Relaxed structures from a DFT study of vanadium on W's site beside C on S's site in free-standing monolayer 2H-WS2

They can include metastable forms and reference structures, such as a clean host or a free molecule. Learned potentials proposed many of the starting structures, and made any amorphous part.

A slab (CS71VW35, charge +2, net moment 1 μB), relaxed in HSE06:
108
Lattice="18.9535 0 0 -9.4768 16.4142 0 0 0 19" pbc="T T F"
S 3.189 1.824 7.933
S 15.764 1.824 7.934
S -1.623 4.629 7.88
S 1.624 4.629 7.88
S -7.861 15.464 7.944
S 7.86 15.464 7.944
S 0 1.801 7.976
S 6.336 1.829 7.984
S 9.477 1.824 7.995
S 12.618 1.828 7.985
S 4.765 4.567 7.975
S 7.905 4.559 7.995
S 11.049 4.559 7.996
S 14.189 4.567 7.975
S -3.178 7.318 7.968
S 0 7.319 7.951
S 3.179 7.318 7.968
S 6.329 7.297 7.987
S 9.477 7.288 7.993
S 12.625 7.297 7.987
S -4.738 10.028 7.98
S -1.581 10.042 7.973
S 1.582 10.042 7.973
S 4.738 10.028 7.98
S 7.895 10.019 7.985
S 11.058 10.019 7.985
S -6.302 12.741 7.974
S 6.302 12.741 7.974
S 9.477 12.743 7.962
S -3.148 12.762 7.981
S 0 12.77 7.983
S 3.148 12.762 7.981
S -4.702 15.485 7.967
S -1.573 15.504 7.991
S 1.573 15.504 7.991
S 4.702 15.485 7.967
W -1.629 2.844 9.427
W 1.629 2.845 9.426
V 9.476 16.27 9.432
W 6.32 0.008 9.544
W 12.633 0.008 9.544
W 4.738 2.732 9.53
W 14.215 2.732 9.53
W 0 5.453 9.469
W 3.172 5.483 9.513
W 6.323 5.477 9.547
W 12.631 5.477 9.548
W 15.783 5.483 9.514
W -1.584 8.214 9.522
W 1.584 8.213 9.522
W 4.745 8.211 9.543
W 14.209 8.211 9.543
W -6.313 10.932 9.542
W -3.159 10.94 9.541
W 0 10.942 9.538
W 3.159 10.94 9.541
W 6.313 10.931 9.543
W 9.477 10.938 9.539
W -4.732 13.671 9.535
W -1.576 13.676 9.547
W 1.576 13.676 9.547
W 4.731 13.671 9.536
W 7.892 13.662 9.515
W 11.062 13.662 9.515
W -6.293 16.387 9.503
W 6.293 16.387 9.504
W 9.477 0.002 9.555
W 7.902 2.734 9.556
W 11.051 2.734 9.556
W 9.477 5.472 9.558
W 7.902 8.204 9.552
W 11.052 8.203 9.552
C 0.001 1.703 9.937
S 3.092 1.828 11.04
S 15.861 1.828 11.041
S -7.921 15.525 11.017
S 7.921 15.524 11.017
S 6.307 1.828 11.106
S 9.477 1.822 11.12
S 12.646 1.828 11.107
S -1.559 4.552 11.054
S 1.56 4.552 11.054
S 4.732 4.562 11.09
S 7.895 4.56 11.115
S 11.059 4.56 11.115
S 14.222 4.561 11.09
S -3.154 7.297 11.087
S 0 7.268 11.056
S 3.154 7.297 11.086
S 6.318 7.297 11.111
S 9.477 7.295 11.118
S 12.636 7.297 11.111
S -4.735 10.029 11.106
S -1.577 10.023 11.095
S 1.577 10.023 11.095
S 4.735 10.029 11.106
S 7.897 10.031 11.105
S 11.057 10.031 11.105
S -6.319 12.763 11.09
S -3.157 12.763 11.103
S 0 12.76 11.106
S 3.157 12.762 11.103
S 6.319 12.763 11.09
S 9.477 12.769 11.085
S -4.74 15.499 11.09
S -1.583 15.501 11.108
S 1.583 15.501 11.108
S 4.74 15.499 11.09

A slab (CS71VW35, charge -1), relaxed in r2SCAN+rVV10:
108
Lattice="19.0199 0 0 -9.5099 16.4717 0 0 0 19" pbc="T T F"
S 0.001 1.794 7.874
S 3.201 1.818 7.938
S 15.819 1.818 7.937
S -1.596 4.603 7.933
S 1.596 4.603 7.933
S 6.352 1.828 7.987
S 9.51 1.83 7.999
S 12.668 1.827 7.986
S 4.761 4.578 7.984
S 7.927 4.576 8
S 11.092 4.576 8
S 14.259 4.578 7.983
S -3.176 7.333 7.982
S 0 7.341 7.968
S 3.176 7.333 7.982
S 6.343 7.323 7.999
S 9.51 7.323 8.005
S 12.677 7.323 7.999
S -4.757 10.067 7.996
S -1.586 10.072 7.989
S 1.586 10.072 7.989
S 4.756 10.067 7.997
S 7.925 10.068 8
S 11.094 10.068 8
S -6.334 12.806 7.985
S -3.165 12.807 7.991
S 0 12.811 7.993
S 3.164 12.807 7.991
S 6.334 12.806 7.984
S 9.51 12.816 7.986
S -4.738 15.543 7.97
S 4.738 15.543 7.97
S -7.932 15.552 7.968
S -1.58 15.553 7.991
S 1.579 15.553 7.991
S 7.932 15.552 7.968
W 1.588 2.738 9.455
W 4.75 2.735 9.532
W 14.27 2.735 9.531
W 17.433 2.738 9.454
W -3.161 5.494 9.528
W 0 5.492 9.505
W 3.161 5.494 9.528
W -1.585 8.237 9.544
W 1.585 8.237 9.544
W -7.917 13.74 9.533
W -4.752 13.724 9.547
W 4.752 13.724 9.547
W 7.917 13.74 9.533
W -6.334 16.468 9.513
W -3.169 16.467 9.547
W 3.169 16.467 9.547
W 6.334 16.468 9.512
V 9.51 16.46 9.465
W 7.923 2.743 9.559
W 11.097 2.743 9.559
W 6.337 5.489 9.556
W 9.51 5.49 9.565
W 12.683 5.489 9.556
W -4.753 8.236 9.557
W 4.752 8.236 9.557
W 7.924 8.239 9.564
W 11.096 8.239 9.564
W -6.339 10.986 9.558
W -3.169 10.981 9.556
W 0 10.98 9.554
W 3.168 10.981 9.556
W 6.339 10.986 9.558
W 9.51 10.99 9.557
W -1.584 13.725 9.555
W 1.584 13.725 9.555
W 0 16.469 9.558
C 0 1.76 10.256
S -7.971 15.615 11.039
S 7.971 15.616 11.038
S 3.119 1.819 11.067
S 6.325 1.826 11.11
S 9.51 1.827 11.121
S 12.695 1.825 11.11
S 15.901 1.819 11.066
S -1.558 4.533 11.06
S 1.558 4.533 11.06
S 4.735 4.566 11.099
S 7.919 4.573 11.123
S 11.101 4.573 11.122
S 14.285 4.566 11.099
S -3.16 7.31 11.108
S 0 7.303 11.093
S 3.159 7.31 11.109
S 6.334 7.319 11.122
S 9.51 7.323 11.126
S 12.685 7.319 11.121
S -4.754 10.067 11.12
S -1.583 10.06 11.115
S 1.583 10.06 11.115
S 4.753 10.068 11.12
S 7.925 10.076 11.122
S 11.094 10.076 11.122
S -6.344 12.828 11.111
S -3.172 12.812 11.116
S 0 12.809 11.118
S 3.171 12.813 11.116
S 6.344 12.828 11.112
S 9.51 12.84 11.102
S -4.768 15.56 11.1
S -1.589 15.556 11.117
S 1.589 15.555 11.117
S 4.768 15.56 11.099

A slab (CS71VW35, charge -1, net moment 2 μB), relaxed in r2SCAN+rVV10:
108
Lattice="19.0199 0 0 -9.5099 16.4717 0 0 0 19" pbc="T T F"
S 0 1.807 7.864
S 3.187 1.818 7.961
S 6.347 1.829 7.999
S 9.51 1.83 8.008
S 12.674 1.829 7.998
S 15.833 1.818 7.959
S -1.587 4.58 7.973
S 1.588 4.581 7.973
S 4.76 4.578 7.997
S 7.927 4.577 8.01
S 11.093 4.577 8.01
S 14.261 4.578 7.997
S -3.171 7.322 8.003
S 0 7.327 7.993
S 3.171 7.322 8.003
S 6.341 7.324 8.011
S 9.51 7.324 8.013
S 12.68 7.324 8.011
S -4.754 10.066 8.01
S -1.584 10.065 8.009
S 1.585 10.065 8.009
S 4.754 10.066 8.01
S 7.925 10.069 8.01
S 11.096 10.069 8.01
S -6.336 12.81 7.997
S -3.165 12.806 8.006
S 0 12.807 8.009
S 3.165 12.805 8.006
S 6.337 12.81 7.997
S 9.51 12.816 7.992
S -4.739 15.545 7.987
S 4.74 15.546 7.987
S -7.934 15.563 7.981
S -1.58 15.553 8.005
S 1.58 15.552 8.005
S 7.935 15.563 7.98
V -0.001 0.027 9.46
W 3.181 0.007 9.528
W 15.84 0.008 9.527
W -1.548 2.702 9.503
W 1.547 2.704 9.504
W 4.751 2.744 9.55
W 14.27 2.744 9.549
W 0.001 5.491 9.542
W -7.926 13.741 9.545
W 7.927 13.741 9.545
W 9.51 -0.002 9.569
W 7.924 2.743 9.569
W 11.097 2.743 9.569
W 3.169 5.484 9.553
W 6.338 5.49 9.568
W 9.51 5.492 9.574
W 12.683 5.49 9.568
W 15.852 5.483 9.553
W -4.751 8.235 9.572
W -1.583 8.23 9.566
W 1.583 8.23 9.566
W 4.752 8.236 9.572
W 7.925 8.24 9.574
W 11.096 8.24 9.574
W -6.338 10.988 9.569
W -3.169 10.979 9.572
W 0 10.978 9.572
W 3.169 10.979 9.571
W 6.339 10.988 9.569
W 9.51 10.993 9.566
W -4.754 13.726 9.561
W -1.584 13.724 9.57
W 1.584 13.724 9.57
W 4.755 13.726 9.56
W -3.169 16.469 9.561
W 3.17 16.469 9.56
C 0.001 1.883 10.484
S -7.981 15.628 11.038
S 7.982 15.628 11.038
S 3.13 1.823 11.099
S 6.327 1.828 11.123
S 9.51 1.829 11.131
S 12.693 1.828 11.122
S 15.89 1.823 11.099
S -1.565 4.528 11.094
S 1.566 4.529 11.095
S 4.745 4.566 11.12
S 7.922 4.574 11.132
S 11.099 4.574 11.132
S 14.276 4.566 11.119
S -3.163 7.306 11.128
S 0 7.303 11.124
S 3.164 7.306 11.128
S 6.337 7.32 11.133
S 9.51 7.324 11.136
S 12.683 7.32 11.133
S -4.755 10.068 11.134
S -1.584 10.059 11.133
S 1.585 10.059 11.132
S 4.756 10.068 11.134
S 7.926 10.077 11.131
S 11.094 10.077 11.131
S -6.349 12.831 11.122
S -3.173 12.813 11.13
S 0 12.81 11.134
S 3.173 12.813 11.13
S 6.35 12.831 11.122
S 9.51 12.84 11.115
S -4.768 15.563 11.113
S -1.588 15.557 11.13
S 1.589 15.557 11.129
S 4.769 15.563 11.112

A slab (CS71VW35, charge -1, net moment 2 μB), relaxed in HSE06:
108
Lattice="18.9535 0 0 -9.4768 16.4142 0 0 0 19" pbc="T T F"
S -0.001 1.8 7.874
S 3.176 1.809 7.962
S 6.324 1.823 7.999
S 9.477 1.823 8.008
S 12.629 1.823 8
S 15.777 1.809 7.961
S -1.583 4.565 7.971
S 1.583 4.566 7.97
S 4.744 4.562 7.996
S 7.9 4.561 8.009
S 11.054 4.561 8.01
S 14.21 4.562 7.997
S -3.16 7.297 8.002
S 0 7.302 7.992
S 3.16 7.297 8.002
S 6.319 7.298 8.01
S 9.477 7.298 8.013
S 12.635 7.298 8.01
S -4.737 10.031 8.009
S -1.579 10.03 8.008
S 1.579 10.03 8.008
S 4.738 10.031 8.009
S 7.897 10.034 8.009
S 11.057 10.034 8.009
S -6.314 12.765 7.996
S -3.154 12.761 8.006
S 0 12.763 8.009
S 3.154 12.761 8.006
S 6.314 12.766 7.997
S 9.477 12.771 7.989
S -7.902 15.509 7.98
S -4.721 15.491 7.988
S -1.574 15.498 8.006
S 1.574 15.498 8.006
S 4.721 15.491 7.988
S 7.903 15.509 7.979
V -0.001 0.024 9.451
W 3.171 0.006 9.524
W 15.783 0.007 9.524
W -1.544 2.696 9.499
W 1.542 2.698 9.499
W 4.734 2.735 9.545
W 14.219 2.735 9.545
W 0 5.472 9.536
W 3.159 5.464 9.547
W 15.795 5.464 9.548
W -7.9 13.693 9.538
W 7.901 13.694 9.538
W 9.477 -0.002 9.566
W 7.896 2.734 9.564
W 11.057 2.734 9.564
W 6.316 5.471 9.563
W 9.477 5.473 9.569
W 12.637 5.471 9.563
W -4.735 8.207 9.566
W -1.577 8.201 9.561
W 1.577 8.201 9.561
W 4.736 8.207 9.566
W 7.897 8.211 9.569
W 11.056 8.211 9.569
W -6.317 10.949 9.564
W -3.158 10.94 9.567
W 0 10.94 9.567
W 3.158 10.94 9.567
W 6.317 10.949 9.564
W 9.477 10.954 9.56
W -4.738 13.677 9.556
W -1.578 13.676 9.566
W 1.578 13.676 9.566
W 4.738 13.678 9.556
W -3.158 16.411 9.557
W 3.158 16.411 9.557
C 0 1.887 10.481
S -7.954 15.572 11.027
S 7.955 15.573 11.027
S 3.12 1.815 11.09
S 6.305 1.822 11.114
S 9.477 1.823 11.123
S 12.648 1.822 11.114
S 15.833 1.815 11.091
S -1.561 4.515 11.085
S 1.562 4.516 11.085
S 4.728 4.551 11.11
S 7.894 4.558 11.123
S 11.06 4.558 11.123
S 14.226 4.551 11.111
S -3.153 7.28 11.117
S 0 7.277 11.113
S 3.153 7.28 11.117
S 6.315 7.294 11.123
S 9.477 7.299 11.126
S 12.638 7.294 11.123
S -4.739 10.032 11.124
S -1.579 10.023 11.123
S 1.579 10.023 11.123
S 4.74 10.032 11.124
S 7.899 10.042 11.121
S 11.055 10.042 11.121
S -6.329 12.786 11.111
S -3.162 12.767 11.121
S 0 12.764 11.125
S 3.163 12.767 11.121
S 6.329 12.786 11.111
S 9.477 12.795 11.105
S -4.75 15.507 11.104
S -1.583 15.502 11.121
S 1.583 15.502 11.121
S 4.751 15.507 11.104

A slab (CS71VW35, charge -2, net moment 1 μB), relaxed in r2SCAN+rVV10:
108
Lattice="19.0199 0 0 -9.5099 16.4717 0 0 0 19" pbc="T T F"
S 0.001 1.802 7.848
S 3.181 1.823 7.976
S 6.343 1.827 8.016
S 9.509 1.828 8.027
S 12.676 1.827 8.014
S 15.839 1.823 7.973
S -1.587 4.586 7.973
S 1.588 4.586 7.975
S 4.757 4.576 8.013
S 7.925 4.574 8.029
S 11.094 4.574 8.028
S 14.263 4.577 8.011
S -3.171 7.326 8.014
S 0 7.332 8.002
S 3.171 7.325 8.015
S 6.34 7.322 8.029
S 9.51 7.322 8.033
S 12.68 7.323 8.028
S -4.755 10.068 8.026
S -1.585 10.069 8.022
S 1.585 10.069 8.022
S 4.755 10.067 8.026
S 7.924 10.068 8.028
S 11.096 10.068 8.028
S -6.339 12.814 8.013
S -3.167 12.809 8.022
S 0 12.81 8.024
S 3.167 12.808 8.021
S 6.339 12.813 8.012
S 9.51 12.814 8.011
S -4.748 15.548 8
S 4.748 15.548 7.998
S -7.948 15.567 8
S -1.583 15.553 8.022
S 1.582 15.553 8.021
S 7.949 15.567 7.999
V 0.001 0.067 9.492
W -1.529 2.707 9.497
W 1.529 2.707 9.499
W 0 5.486 9.542
W -6.345 16.47 9.544
W 6.345 16.47 9.541
W 4.744 2.739 9.563
W 7.921 2.74 9.587
W 11.1 2.74 9.586
W 14.276 2.739 9.56
W -3.161 5.485 9.56
W 3.161 5.485 9.562
W 6.335 5.488 9.585
W 9.51 5.489 9.592
W 12.685 5.488 9.583
W -4.75 8.235 9.586
W -1.582 8.234 9.576
W 1.582 8.234 9.577
W 4.749 8.235 9.587
W 7.923 8.239 9.592
W 11.097 8.239 9.591
W -6.339 10.99 9.586
W -3.169 10.982 9.586
W 0 10.98 9.586
W 3.168 10.981 9.586
W 6.338 10.99 9.585
W 9.51 10.99 9.584
W -7.928 13.741 9.562
W -4.756 13.729 9.576
W -1.585 13.725 9.585
W 1.585 13.725 9.585
W 4.756 13.729 9.575
W 7.928 13.741 9.56
W -3.175 16.467 9.577
W 0 16.468 9.586
W 3.175 16.467 9.575
C 0 1.788 10.484
S 3.108 1.825 11.098
S 6.319 1.826 11.139
S 9.511 1.827 11.148
S 12.701 1.826 11.136
S 15.912 1.825 11.096
S -1.557 4.52 11.097
S 1.556 4.521 11.098
S 4.735 4.564 11.131
S 7.919 4.571 11.149
S 11.102 4.571 11.148
S 14.285 4.563 11.128
S -3.159 7.305 11.138
S 0 7.299 11.128
S 3.158 7.305 11.14
S 6.333 7.318 11.149
S 12.686 7.318 11.148
S -4.755 10.068 11.148
S -1.584 10.06 11.145
S 1.584 10.06 11.146
S 4.754 10.069 11.148
S 7.925 10.077 11.148
S 11.095 10.076 11.148
S -6.351 12.834 11.139
S -3.175 12.815 11.145
S 0 12.81 11.148
S 3.175 12.815 11.144
S 6.35 12.834 11.138
S 9.51 12.839 11.13
S -7.991 15.628 11.067
S -4.777 15.564 11.131
S -1.592 15.557 11.145
S 1.592 15.557 11.144
S 4.777 15.564 11.128
S 7.99 15.628 11.066
S 9.51 7.322 11.152

A slab (CS71VW35, net moment 1 μB), relaxed in HSE06:
108
Lattice="18.9535 0 0 -9.4768 16.4142 0 0 0 19" pbc="T T F"
S 3.228 1.809 7.897
S 15.724 1.81 7.896
S -1.608 4.594 7.903
S 1.608 4.596 7.901
S -7.881 15.479 7.948
S 7.881 15.479 7.946
S -0.001 1.776 7.966
S 6.347 1.821 7.963
S 9.477 1.823 7.98
S 12.606 1.822 7.963
S 4.761 4.567 7.964
S 7.906 4.564 7.981
S 11.048 4.564 7.981
S 14.193 4.567 7.965
S -3.171 7.307 7.965
S 0 7.307 7.955
S 3.171 7.307 7.965
S 6.325 7.303 7.981
S 9.477 7.301 7.988
S 12.629 7.303 7.982
S -4.738 10.029 7.981
S -1.58 10.03 7.975
S 1.579 10.03 7.975
S 4.738 10.029 7.981
S 7.898 10.033 7.984
S 11.056 10.033 7.984
S -6.303 12.751 7.969
S -3.149 12.756 7.976
S 0 12.76 7.979
S 3.149 12.756 7.975
S 6.303 12.752 7.968
S 9.477 12.769 7.969
S -4.707 15.484 7.957
S -1.569 15.495 7.975
S 1.569 15.495 7.974
S 4.708 15.485 7.956
W 1.661 2.759 9.419
W 17.291 2.755 9.42
V 9.474 16.335 9.437
W 3.181 0.005 9.485
W 6.329 -0.001 9.526
W 12.625 -0.001 9.525
W 15.773 0.007 9.484
W 4.759 2.73 9.507
W 7.902 2.736 9.537
W 11.052 2.736 9.538
W 14.194 2.729 9.507
W -3.161 5.475 9.508
W 0.001 5.461 9.484
W 3.162 5.475 9.507
W 6.324 5.476 9.535
W 9.477 5.475 9.544
W 12.63 5.476 9.535
W -4.739 8.207 9.539
W -1.582 8.2 9.525
W 1.582 8.2 9.524
W 4.74 8.207 9.538
W 7.898 8.213 9.545
W 11.055 8.213 9.545
W -6.315 10.942 9.539
W -3.156 10.937 9.538
W 0 10.935 9.536
W 3.156 10.938 9.538
W 6.315 10.942 9.539
W 9.477 10.953 9.537
W -7.879 13.684 9.513
W -4.73 13.671 9.527
W -1.577 13.673 9.537
W 1.577 13.673 9.537
W 4.73 13.671 9.526
W 7.879 13.684 9.512
W 0 16.411 9.538
C 0.001 1.825 10.04
S 3.136 1.825 11.048
S 15.816 1.824 11.048
S -1.565 4.514 11.038
S 1.565 4.515 11.038
S -7.927 15.551 11.001
S 7.927 15.552 11.002
S 6.316 1.821 11.087
S 9.477 1.822 11.098
S 12.637 1.821 11.087
S 4.734 4.552 11.073
S 7.896 4.56 11.098
S 11.058 4.56 11.099
S 14.219 4.552 11.073
S -3.154 7.281 11.086
S 0 7.265 11.066
S 3.154 7.281 11.086
S 6.317 7.296 11.099
S 9.477 7.3 11.104
S 12.637 7.296 11.099
S -4.735 10.029 11.099
S -1.577 10.016 11.092
S 1.577 10.017 11.092
S 4.736 10.029 11.098
S 7.899 10.042 11.099
S 11.055 10.042 11.099
S -6.315 12.775 11.087
S -3.157 12.763 11.095
S 0 12.759 11.096
S 3.157 12.764 11.094
S 6.315 12.775 11.087
S 9.476 12.797 11.076
S -4.742 15.508 11.069
S -1.58 15.499 11.094
S 1.581 15.499 11.094
S 4.743 15.508 11.068

A slab (CS71VW35, charge -1), relaxed in HSE06:
108
Lattice="18.9535 0 0 -9.4768 16.4142 0 0 0 19" pbc="T T F"
S 0 1.767 7.916
S 3.204 1.818 7.903
S 15.75 1.818 7.903
S -1.598 4.591 7.902
S 1.598 4.591 7.902
S 0 7.313 7.947
S -7.907 15.487 7.934
S -4.724 15.49 7.948
S 4.724 15.49 7.948
S 7.907 15.487 7.934
S 6.335 1.822 7.963
S 9.477 1.824 7.978
S 12.619 1.822 7.962
S 4.75 4.566 7.961
S 7.902 4.562 7.979
S 11.052 4.562 7.979
S 14.203 4.566 7.961
S -3.167 7.31 7.959
S 3.167 7.31 7.959
S 6.322 7.3 7.978
S 9.477 7.298 7.985
S 12.631 7.3 7.978
S -4.74 10.033 7.976
S -1.58 10.037 7.968
S 1.58 10.037 7.968
S 4.74 10.033 7.976
S 7.898 10.032 7.979
S 11.056 10.032 7.979
S -6.311 12.759 7.96
S -3.154 12.763 7.969
S 0 12.767 7.973
S 3.154 12.763 7.969
S 6.311 12.759 7.96
S 9.477 12.764 7.964
S -1.574 15.499 7.97
S 1.574 15.5 7.97
W 1.614 2.741 9.42
W 17.339 2.741 9.42
V 9.477 16.356 9.426
W 3.158 0.004 9.478
W 15.796 0.004 9.478
W 4.74 2.727 9.503
W 7.897 2.735 9.534
W 11.057 2.735 9.534
W 14.213 2.727 9.503
W -3.153 5.478 9.5
W 0 5.465 9.474
W 3.152 5.478 9.5
W 6.318 5.473 9.531
W 9.477 5.472 9.541
W 12.635 5.473 9.531
W -4.737 8.208 9.532
W -1.581 8.208 9.517
W 1.581 8.208 9.517
W 4.736 8.208 9.532
W 7.896 8.211 9.54
W 11.057 8.211 9.54
W -6.317 10.948 9.533
W -3.157 10.943 9.531
W 0 10.942 9.529
W 3.157 10.943 9.531
W 6.317 10.948 9.533
W 9.477 10.949 9.532
W -7.888 13.689 9.504
W -4.738 13.677 9.519
W -1.579 13.678 9.53
W 1.579 13.678 9.53
W 4.738 13.677 9.519
W 7.888 13.689 9.504
W -3.159 16.412 9.519
W 0 16.412 9.532
W 3.159 16.412 9.519
C 0 1.736 10.141
S 3.114 1.817 11.035
S 15.84 1.817 11.035
S -1.557 4.515 11.028
S 1.557 4.515 11.028
S -7.953 15.561 11.003
S 7.953 15.561 11.003
S 6.304 1.82 11.08
S 9.477 1.821 11.092
S 12.649 1.82 11.08
S 4.721 4.552 11.066
S 7.892 4.558 11.094
S 11.062 4.558 11.094
S 14.232 4.552 11.066
S -3.149 7.285 11.078
S 0 7.271 11.057
S 3.149 7.285 11.078
S 6.313 7.294 11.093
S 9.477 7.298 11.098
S 12.641 7.294 11.093
S -4.737 10.034 11.09
S -1.577 10.024 11.084
S 1.577 10.024 11.084
S 4.737 10.034 11.09
S 7.897 10.041 11.093
S 11.056 10.041 11.093
S -6.323 12.784 11.081
S -3.163 12.77 11.085
S 0 12.765 11.088
S 3.163 12.77 11.085
S 6.323 12.784 11.081
S 9.477 12.794 11.068
S -4.76 15.511 11.062
S -1.586 15.503 11.086
S 1.586 15.503 11.086
S 4.76 15.511 11.062

A slab (CS71VW35, charge -1), relaxed in HSE06:
108
Lattice="18.9535 0 0 -9.4768 16.4142 0 0 0 19" pbc="T T F"
S 0 1.769 7.911
S 3.203 1.818 7.903
S 15.751 1.818 7.904
S -1.597 4.591 7.903
S 1.597 4.591 7.903
S 0 7.313 7.947
S -7.908 15.489 7.934
S -4.724 15.49 7.947
S 4.724 15.49 7.947
S 7.907 15.489 7.934
S 6.334 1.823 7.962
S 9.477 1.824 7.977
S 12.619 1.823 7.963
S 4.75 4.566 7.961
S 7.902 4.562 7.979
S 11.052 4.562 7.979
S 14.204 4.566 7.961
S -3.167 7.31 7.959
S 3.167 7.31 7.958
S 6.322 7.3 7.978
S 9.477 7.298 7.985
S 12.631 7.3 7.978
S -4.74 10.033 7.976
S -1.58 10.037 7.968
S 1.58 10.037 7.968
S 4.74 10.033 7.975
S 7.898 10.032 7.978
S 11.056 10.032 7.978
S -6.312 12.759 7.96
S -3.154 12.763 7.969
S 0 12.766 7.972
S 3.154 12.763 7.969
S 6.311 12.759 7.96
S 9.477 12.765 7.963
S -1.574 15.499 7.969
S 1.574 15.5 7.969
W 1.612 2.74 9.421
W 17.342 2.74 9.421
V 9.477 16.36 9.427
W 3.158 0.003 9.478
W 15.795 0.003 9.479
W 4.739 2.727 9.502
W 7.897 2.735 9.533
W 11.057 2.735 9.534
W 14.214 2.727 9.503
W -3.152 5.478 9.5
W 0 5.465 9.475
W 3.152 5.478 9.5
W 6.318 5.473 9.53
W 9.477 5.472 9.54
W 12.636 5.473 9.531
W -4.737 8.209 9.532
W -1.581 8.208 9.517
W 1.58 8.208 9.516
W 4.736 8.209 9.531
W 7.896 8.211 9.539
W 11.057 8.211 9.539
W -6.317 10.948 9.532
W -3.157 10.944 9.53
W 0 10.942 9.528
W 3.157 10.943 9.53
W 6.317 10.948 9.532
W 9.477 10.949 9.531
W -7.889 13.689 9.504
W -4.738 13.677 9.518
W -1.579 13.678 9.529
W 1.579 13.678 9.529
W 4.738 13.677 9.519
W 7.888 13.689 9.504
W -3.159 16.412 9.519
W 0 16.412 9.532
W 3.158 16.412 9.519
C 0 1.736 10.149
S 3.114 1.817 11.035
S 15.84 1.816 11.035
S -1.557 4.516 11.029
S 1.557 4.516 11.028
S -7.952 15.561 11.002
S 7.952 15.561 11.002
S 6.304 1.82 11.079
S 9.477 1.821 11.091
S 12.649 1.82 11.079
S 4.721 4.552 11.066
S 7.892 4.558 11.093
S 11.061 4.558 11.093
S 14.232 4.552 11.066
S -3.149 7.285 11.078
S 0 7.272 11.057
S 3.149 7.285 11.077
S 6.312 7.294 11.092
S 9.477 7.299 11.097
S 12.641 7.295 11.092
S -4.737 10.034 11.09
S -1.578 10.024 11.084
S 1.577 10.024 11.084
S 4.737 10.034 11.089
S 7.897 10.042 11.092
S 11.056 10.042 11.092
S -6.323 12.785 11.08
S -3.163 12.77 11.085
S 0 12.765 11.087
S 3.162 12.77 11.085
S 6.323 12.784 11.08
S 9.477 12.794 11.068
S -4.759 15.511 11.062
S -1.586 15.503 11.086
S 1.585 15.502 11.086
S 4.759 15.511 11.062

A slab (CS71VW35, charge -2, net moment 1 μB), relaxed in HSE06:
108
Lattice="18.9535 0 0 -9.4768 16.4142 0 0 0 19" pbc="T T F"
S 0 1.788 7.856
S 3.172 1.815 7.973
S 6.322 1.819 8.016
S 9.477 1.821 8.028
S 12.632 1.819 8.016
S 15.782 1.815 7.973
S -1.582 4.567 7.973
S 1.582 4.567 7.973
S 4.741 4.559 8.012
S 7.898 4.557 8.029
S 11.055 4.557 8.029
S 14.212 4.559 8.012
S -3.16 7.298 8.015
S 0 7.304 8.002
S 3.16 7.298 8.015
S 6.318 7.296 8.029
S 9.477 7.295 8.034
S 12.635 7.296 8.029
S -4.739 10.032 8.028
S -1.58 10.033 8.023
S 1.58 10.033 8.023
S 4.739 10.032 8.027
S 7.897 10.032 8.029
S 11.057 10.032 8.029
S -6.319 12.768 8.015
S -3.157 12.763 8.023
S 0 12.764 8.025
S 3.157 12.763 8.023
S 6.319 12.768 8.015
S 9.477 12.767 8.012
S -7.925 15.513 8.002
S -4.733 15.492 8.001
S -1.577 15.498 8.023
S 1.578 15.498 8.023
S 4.733 15.492 8.001
S 7.924 15.513 8.002
W 3.151 -0.001 9.538
W 15.802 -0.001 9.538
V 0 0.066 9.487
W -1.528 2.694 9.491
W 1.528 2.694 9.491
W 0 5.464 9.537
W 4.728 2.729 9.557
W 7.893 2.73 9.583
W 11.06 2.73 9.583
W 14.226 2.729 9.557
W -3.15 5.463 9.557
W 3.151 5.463 9.557
W 6.313 5.468 9.58
W 9.477 5.468 9.588
W 12.64 5.468 9.58
W -4.733 8.205 9.582
W -1.577 8.203 9.572
W 1.577 8.203 9.572
W 4.734 8.205 9.582
W 7.895 8.208 9.588
W 11.058 8.208 9.588
W -3.158 10.942 9.583
W 0 10.94 9.582
W 3.158 10.942 9.583
W 9.477 10.95 9.581
W -6.317 10.95 9.583
W 6.317 10.95 9.583
W -7.903 13.693 9.558
W -4.741 13.68 9.572
W -1.58 13.676 9.582
W 1.58 13.676 9.582
W 4.741 13.68 9.572
W 7.903 13.693 9.558
W -3.165 16.409 9.572
W 0 16.41 9.583
W 3.165 16.409 9.572
C 0 1.769 10.476
S 3.098 1.818 11.089
S 6.297 1.819 11.129
S 9.477 1.82 11.14
S 12.657 1.819 11.129
S 15.856 1.818 11.089
S -1.551 4.5 11.087
S 1.551 4.5 11.087
S 4.718 4.546 11.121
S 14.235 4.546 11.121
S 7.891 4.554 11.14
S 11.063 4.554 11.141
S -3.148 7.276 11.129
S 0 7.27 11.118
S 3.148 7.276 11.129
S 6.311 7.291 11.14
S 9.477 7.295 11.144
S 12.642 7.291 11.14
S -4.738 10.032 11.14
S -1.578 10.022 11.137
S 1.578 10.022 11.137
S 4.738 10.032 11.14
S 7.897 10.04 11.141
S 11.056 10.04 11.141
S -6.33 12.789 11.131
S -3.165 12.769 11.137
S 0 12.764 11.14
S 3.165 12.769 11.137
S 6.33 12.789 11.131
S 9.477 12.792 11.124
S -4.763 15.51 11.12
S -1.587 15.502 11.137
S 1.587 15.502 11.137
S 4.763 15.51 11.12
S -7.969 15.576 11.056
S 7.969 15.576 11.056
